Relaxed point defects in Se2Bi2Te (R3m)

Each is one defect in a periodic cell, named by the atoms that it adds and removes. Nearby atoms may have rearranged, and its site needn't be the most stable one. Unless it was free, the lattice is the bulk crystal's, which may come from another functional.

One Se vacancy (Bi24Se23Te12), relaxed in r2SCAN+rVV10:
59
Lattice="12.6699 0 0 2.1116 8.5341 10.0211 -19.0048 -6.0958 10.0211" pbc="T T T"
Te 10.573 1.21 3.646
Te 2.088 1.213 3.655
Te 6.324 1.207 3.679
Se -10.55 -3.639 6.622
Se -6.321 -3.647 6.6
Se -2.081 -3.599 6.623
Se -4.173 0.022 6.614
Se 4.218 -0.013 6.631
Se 2.075 3.611 6.629
Se 10.56 3.629 6.628
Se 6.316 3.661 6.603
Bi -12.68 -4.855 8.104
Bi -8.432 -4.906 8.098
Bi -4.183 -4.828 8.1
Bi -6.269 -1.207 8.12
Bi -1.921 -1.025 8.085
Bi -0.085 2.206 8.083
Bi 4.19 2.432 8.11
Bi -4.252 2.457 8.101
Bi 2.101 6.045 8.117
Bi 6.324 6.118 8.119
Bi 10.567 6.074 8.145
Bi 2.158 -1.247 8.205
Se -8.52 -2.391 9.917
Se -12.679 -2.407 9.996
Se -4.22 -2.432 9.989
Se -6.339 1.211 10.006
Se -2.086 1.205 9.971
Se 2.076 1.214 9.996
Se 0.002 4.865 9.993
Se 4.216 4.874 9.997
Se 8.451 4.877 10.006
Bi 0.005 7.293 11.834
Bi -10.555 -3.675 11.947
Bi -6.297 -3.667 11.861
Bi -14.773 -3.644 11.908
Bi -8.463 0.03 11.921
Bi -4.248 -0.003 11.915
Bi -6.339 3.66 11.907
Bi -2.114 3.68 11.934
Bi 2.093 3.664 11.917
Bi 4.217 7.304 11.88
Bi 8.44 7.316 11.884
Bi -0.003 0 11.96
Te -14.802 -1.225 13.713
Te -10.548 -1.218 13.717
Te -6.341 -1.216 13.667
Te -4.23 2.441 13.698
Te -8.45 2.456 13.704
Te -0.002 2.454 13.721
Te -2.107 6.102 13.673
Te 2.108 6.123 13.68
Te 6.331 6.106 13.678
Se -14.782 1.22 16.64
Se -10.555 1.221 16.643
Se -6.34 1.198 16.624
Se -12.668 2.448 20.01
Se -8.438 2.45 20.011
Se -4.222 2.446 19.997
